Relaxed surfaces of LaAlO3 (Pm-3m)

Miller indices refer to the conventional cell with roughly a = 3.8 Å. A slab's termination, or an adsorbate's site, needn't be the most stable one. Unless it was free, the lattice is the bulk crystal's, which may come from another functional.

A (110) slab (12 Al, 12 La and 36 O atoms), relaxed in r2SCAN+rVV10 with the first 24 atoms held:
60
Lattice="5.341 0 0 0 7.5534 0 0 0 31.6631" pbc="T T F"
O 1.335 1.888 13.161
O 4.006 1.888 13.161
O 1.335 5.665 13.161
O 4.006 5.665 13.161
La 0 0 14.496
O 2.671 0 14.496
Al 2.671 1.888 14.496
La 0 3.777 14.496
O 2.671 3.777 14.496
Al 2.671 5.665 14.496
O 1.335 1.888 15.832
O 4.006 1.888 15.832
O 1.335 5.665 15.832
O 4.006 5.665 15.832
O 0 0 17.167
La 2.671 0 17.167
Al 0 1.888 17.167
O 0 3.777 17.167
La 2.671 3.777 17.167
Al 0 5.665 17.167
O 1.335 1.888 18.502
O 4.006 1.888 18.502
O 1.335 5.665 18.502
O 4.006 5.665 18.502
O 0.977 1.888 8.105
O 4.364 5.665 8.105
La 0 0 9.071
O 2.671 0 9.074
La 0 3.777 9.071
O 2.671 3.777 9.074
Al 2.444 1.888 9.191
Al 2.897 5.665 9.191
O 4.076 1.888 10.268
O 1.265 5.665 10.268
O 1.453 1.888 10.669
O 3.888 5.665 10.669
O 0 0 11.803
La 2.671 0 11.829
Al 0.017 1.888 11.813
O 0 3.777 11.803
La 2.671 3.777 11.829
Al 5.324 5.665 11.813
La 0 0 19.834
La 0 3.777 19.834
O 2.671 0 19.86
Al 2.688 1.888 19.85
O 2.671 3.777 19.86
Al 2.653 5.665 19.85
O 4.124 1.888 20.994
O 1.217 5.665 20.994
O 1.405 1.888 21.395
O 3.936 5.665 21.395
Al 5.114 1.888 22.472
Al 0.227 5.665 22.472
O 0 0 22.589
La 2.671 0 22.592
O 0 3.777 22.589
La 2.671 3.777 22.592
O 3.648 1.888 23.558
O 1.693 5.665 23.558

A (211) slab (7 Al, 7 La and 21 O atoms), relaxed in r2SCAN+rVV10:
35
Lattice="5.341 0 0 0 6.5414 0 0 0 26.4328" pbc="T T F"
O 5.235 0.047 7.564
La 5.34 2.015 8.537
O 2.473 1.87 8.731
Al 5.269 5.381 8.767
O 3.945 4.342 9.252
O 1.265 4.368 9.268
Al 2.599 3.243 9.999
La 2.607 0.02 10.179
O 5.293 0.002 10.162
O 3.951 2.188 10.882
O 1.24 2.226 10.968
O 2.617 4.375 11.627
Al 5.264 1.106 11.689
La 5.268 4.292 11.692
O 3.926 0.011 12.445
O 1.267 0.019 12.467
La 2.592 2.18 13.216
O 5.218 2.18 13.216
Al 2.601 5.451 13.216
O 1.267 4.342 13.966
O 3.926 4.35 13.987
La 5.268 0.069 14.741
Al 5.264 3.255 14.744
O 2.617 6.528 14.806
O 1.24 2.135 15.465
O 3.951 2.173 15.551
La 2.607 4.341 16.254
O 5.293 4.359 16.271
Al 2.599 1.118 16.434
O 3.945 0.019 17.18
O 1.265 6.534 17.164
O 2.473 2.491 17.702
Al 5.269 5.521 17.666
La 5.34 2.346 17.896
O 5.235 4.314 18.869

A (210) slab (14 Al, 14 La and 42 O atoms), relaxed in r2SCAN+rVV10:
70
Lattice="7.5534 0 0 0 8.4449 0 0 0 27.4629" pbc="T T F"
O 6.811 2.121 7.61
La 7.434 8.407 7.968
O 1.709 4.144 8.074
O 1.747 6.831 8.622
O 3.893 2.704 8.703
O 5.843 6.617 8.663
Al 5.585 2.347 8.791
Al 2.146 2.65 8.83
La 3.615 5.446 9.102
O 1.624 0.993 9.263
La 0.112 5.118 9.478
O 5.778 0.807 9.615
O 5.968 3.409 10.192
O 3.767 7.62 10.314
Al 5.645 7.561 10.345
Al 1.913 7.675 10.259
O 1.831 3.217 10.491
O 0.034 7.628 10.451
O 1.967 5.881 11.103
La 0.042 1.674 11.311
La 3.835 1.665 11.285
O 5.654 5.935 11.264
O 1.984 0.077 11.985
O 3.842 4.143 12.01
Al 1.942 4.22 12.038
Al 5.712 4.234 11.995
O 5.608 8.44 12.046
O 0.039 4.276 12.074
O 5.717 2.507 12.838
La 3.816 6.703 12.828
La 0.022 6.718 12.867
O 1.914 2.569 12.976
O 0.033 0.796 13.686
Al 5.698 0.818 13.717
Al 1.921 0.871 13.745
O 1.941 5.127 13.695
O 3.809 0.893 13.777
O 5.718 5.007 13.768
O 5.691 7.565 14.486
La 0.039 3.431 14.635
La 3.799 3.416 14.596
O 1.94 7.626 14.625
O 1.831 1.694 15.417
O 3.815 5.858 15.389
Al 5.719 5.914 15.425
O 5.76 1.612 15.478
Al 1.936 5.9 15.468
O 0.065 5.99 15.452
La 0.058 0.024 16.178
La 3.819 0.015 16.152
O 1.878 4.199 16.199
O 5.743 4.253 16.36
O 3.811 2.506 17.011
O 5.608 6.917 16.971
O 7.544 2.514 17.148
Al 1.869 2.573 17.118
Al 5.69 2.459 17.204
O 2.192 6.725 17.27
O 2.001 0.882 17.848
La 3.889 5.016 17.985
O 5.401 0.696 18.2
La 7.392 4.688 18.361
Al 5.923 7.484 18.633
Al 1.809 7.787 18.671
O 5.524 3.303 18.841
O 2.066 3.517 18.8
O 0.116 7.43 18.76
O 5.486 5.99 19.389
La 3.657 1.727 19.495
O 3.034 8.013 19.853

A (310) slab (18 Al, 18 La and 54 O atoms), relaxed in r2SCAN+rVV10 with the first 34 atoms held:
90
Lattice="7.5534 0 0 0 11.9429 0 0 0 26.3886" pbc="T T F"
O 1.888 5.374 11.403
O 5.665 5.374 11.403
O 1.888 11.346 11.403
O 5.665 11.346 11.403
O 0 3.583 12
Al 1.888 3.583 12
O 3.777 3.583 12
Al 5.665 3.583 12
La 0 9.554 12
La 3.777 9.554 12
O 1.888 1.791 12.597
O 5.665 1.791 12.597
O 1.888 7.763 12.597
O 5.665 7.763 12.597
O 0 0 13.194
Al 1.888 0 13.194
O 3.777 0 13.194
Al 5.665 0 13.194
La 0 5.971 13.194
La 3.777 5.971 13.194
O 1.888 4.18 13.791
O 5.665 4.18 13.791
O 1.888 10.151 13.791
O 5.665 10.151 13.791
La 0 2.389 14.389
La 3.777 2.389 14.389
O 0 8.36 14.389
Al 1.888 8.36 14.389
O 3.777 8.36 14.389
Al 5.665 8.36 14.389
O 1.888 0.597 14.986
O 5.665 0.597 14.986
O 1.888 6.569 14.986
O 5.665 6.569 14.986
O 1.888 9.665 7.877
O 1.888 4.176 8.101
O 3.922 2.522 8.344
O 7.408 2.522 8.344
Al 1.888 2.423 8.481
Al 5.665 2.167 8.605
La 0.139 8.368 8.593
La 3.637 8.368 8.593
O 5.665 6.442 8.905
O 1.888 0.666 9.008
O 1.888 6.774 8.971
O 5.665 0.527 9.114
Al 1.888 10.799 9.394
La 0.077 4.735 9.511
La 3.699 4.735 9.511
O 3.809 10.623 9.571
O 7.521 10.623 9.571
Al 5.665 10.809 9.718
O 5.665 8.939 9.993
O 5.665 3.071 10.168
O 1.888 2.897 10.271
O 1.888 8.987 10.334
Al 5.665 7.081 10.74
La 0.06 1.154 10.777
La 3.717 1.154 10.777
Al 1.888 7.169 10.844
O 3.787 7.194 10.79
O 7.543 7.194 10.79
Al 5.665 4.774 15.545
O 0.01 4.749 15.599
O 3.766 4.749 15.599
Al 1.888 4.862 15.649
La 3.837 10.789 15.612
La 7.493 10.789 15.612
O 5.665 2.956 16.054
O 5.665 9.046 16.118
O 1.888 8.871 16.221
O 1.888 3.004 16.396
Al 1.888 1.134 16.67
O 0.032 1.32 16.817
O 3.744 1.32 16.817
La 3.854 7.208 16.878
La 7.476 7.208 16.878
Al 5.665 1.144 16.994
O 1.888 11.416 17.275
O 5.665 5.169 17.418
O 5.665 11.277 17.381
O 1.888 5.501 17.483
La 3.916 3.575 17.795
La 7.414 3.575 17.795
Al 1.888 9.776 17.784
Al 5.665 9.52 17.907
O 0.145 9.42 18.044
O 3.632 9.42 18.044
O 5.665 7.767 18.288
O 5.665 2.278 18.511

A (100) slab (8 Al, 8 La and 24 O atoms), relaxed in r2SCAN+rVV10:
40
Lattice="3.7767 0 0 0 7.5534 0 0 0 30.7467" pbc="T T F"
O 1.888 5.975 7.77
La 0 7.261 8.019
O 0 1.799 9.497
O 1.888 0.098 9.642
Al 1.888 5.517 9.614
Al 1.888 1.941 9.823
O 1.888 3.734 9.842
O 0 5.725 9.756
O 1.888 1.852 11.621
La 0 3.815 11.555
O 1.888 5.713 11.568
La 0 7.524 11.616
O 0 1.894 13.493
Al 1.888 1.894 13.497
O 1.888 3.785 13.474
O 0 5.666 13.464
Al 1.888 5.668 13.478
O 1.888 7.552 13.503
La 0 0.005 15.383
O 1.888 1.892 15.381
La 0 3.781 15.364
O 1.888 5.669 15.366
O 1.888 3.776 17.244
O 1.888 0.008 17.273
O 0 1.89 17.283
Al 1.888 1.891 17.269
O 0 5.67 17.253
Al 1.888 5.671 17.25
La 0 3.747 19.131
O 1.888 5.628 19.126
La 0 0.038 19.191
O 1.888 1.937 19.179
Al 1.888 5.718 20.924
O 1.888 7.511 20.904
O 0 1.948 20.99
Al 1.888 1.741 21.133
O 1.888 3.875 21.105
O 0 5.576 21.249
La 0 3.484 22.728
O 1.888 2.199 22.976

A (110) slab (16 Al, 16 La and 48 O atoms), relaxed in r2SCAN+rVV10 with the first 24 atoms held:
80
Lattice="5.341 0 0 0 7.5534 0 0 0 37.0041" pbc="T T F"
O 1.335 1.888 15.832
O 4.006 1.888 15.832
O 1.335 5.665 15.832
O 4.006 5.665 15.832
O 0 0 17.167
La 2.671 0 17.167
Al 0 1.888 17.167
O 0 3.777 17.167
La 2.671 3.777 17.167
Al 0 5.665 17.167
O 1.335 1.888 18.502
O 4.006 1.888 18.502
O 1.335 5.665 18.502
O 4.006 5.665 18.502
La 0 0 19.837
O 2.671 0 19.837
Al 2.671 1.888 19.837
La 0 3.777 19.837
O 2.671 3.777 19.837
Al 2.671 5.665 19.837
O 1.335 1.888 21.173
O 4.006 1.888 21.173
O 1.335 5.665 21.173
O 4.006 5.665 21.173
O 1 1.888 8.118
O 4.341 5.665 8.118
La 0 0 9.059
O 2.671 0 9.093
La 0 3.777 9.059
O 2.671 3.777 9.093
Al 2.458 1.888 9.207
Al 2.883 5.665 9.207
O 4.111 1.888 10.218
O 1.23 5.665 10.218
O 1.488 1.888 10.715
O 3.853 5.665 10.715
O 0 0 11.791
La 2.671 0 11.826
Al 0.003 1.888 11.804
O 0 3.777 11.791
La 2.671 3.777 11.826
Al 5.338 5.665 11.804
O 3.899 1.888 13.038
O 1.443 5.665 13.038
O 1.208 1.888 13.266
O 4.133 5.665 13.266
La 0 0 14.497
O 2.671 0 14.487
Al 2.639 1.888 14.49
La 0 3.777 14.497
O 2.671 3.777 14.487
Al 2.702 5.665 14.49
O 0 0 22.517
La 2.671 0 22.507
Al 5.309 1.888 22.514
O 0 3.777 22.517
La 2.671 3.777 22.507
Al 0.032 5.665 22.514
O 3.879 1.888 23.738
O 1.462 5.665 23.738
O 1.228 1.888 23.966
O 4.113 5.665 23.966
La 0 0 25.178
O 2.671 0 25.213
Al 2.673 1.888 25.2
La 0 3.777 25.178
O 2.671 3.777 25.213
Al 2.668 5.665 25.2
O 4.159 1.888 26.289
O 1.182 5.665 26.289
O 1.441 1.888 26.786
O 3.9 5.665 26.786
Al 5.128 1.888 27.797
Al 0.213 5.665 27.797
O 0 0 27.911
La 2.671 0 27.946
O 0 3.777 27.911
La 2.671 3.777 27.946
O 3.67 1.888 28.886
O 1.671 5.665 28.886

A (211) slab (11 Al, 11 La and 33 O atoms), relaxed in r2SCAN+rVV10 with the first 23 atoms held:
55
Lattice="5.341 0 0 0 6.5414 0 0 0 32.6001" pbc="T T F"
O 0 2.18 13.216
La 2.671 2.18 13.216
Al 2.671 5.451 13.216
O 1.335 4.361 13.987
O 4.006 4.361 13.987
La 0 0 14.758
O 2.671 0 14.758
Al 0 3.271 14.758
O 1.335 2.18 15.529
O 4.006 2.18 15.529
Al 2.671 1.09 16.3
O 0 4.361 16.3
La 2.671 4.361 16.3
O 1.335 0 17.071
O 4.006 0 17.071
La 0 2.18 17.842
O 2.671 2.18 17.842
Al 0 5.451 17.842
O 1.335 4.361 18.613
O 4.006 4.361 18.613
O 0 0 19.384
La 2.671 0 19.384
Al 2.671 3.271 19.384
O 5.328 0.043 7.561
La 0.064 2.008 8.54
O 2.584 1.867 8.732
Al 0.005 5.379 8.767
O 4.028 4.335 9.261
O 1.346 4.371 9.271
Al 2.675 3.238 10.002
O 0.009 0.005 10.156
La 2.681 0.019 10.181
O 1.312 2.217 10.947
O 4.021 2.192 10.911
O 2.685 4.364 11.638
Al 0.001 1.101 11.694
La 0.002 4.288 11.688
O 1.343 0.006 12.446
O 4.003 0.012 12.451
O 4.003 2.169 20.15
O 1.343 2.174 20.154
Al 0.001 1.08 20.906
La 0.002 4.434 20.912
O 2.685 4.358 20.962
O 1.312 6.505 21.653
O 4.021 6.53 21.689
O 0.009 2.175 22.444
La 2.681 2.161 22.419
Al 2.675 5.483 22.598
O 1.346 4.351 23.329
O 4.028 4.387 23.339
Al 0.005 3.343 23.833
O 2.584 0.314 23.868
La 0.064 0.172 24.06
O 5.328 2.138 25.039
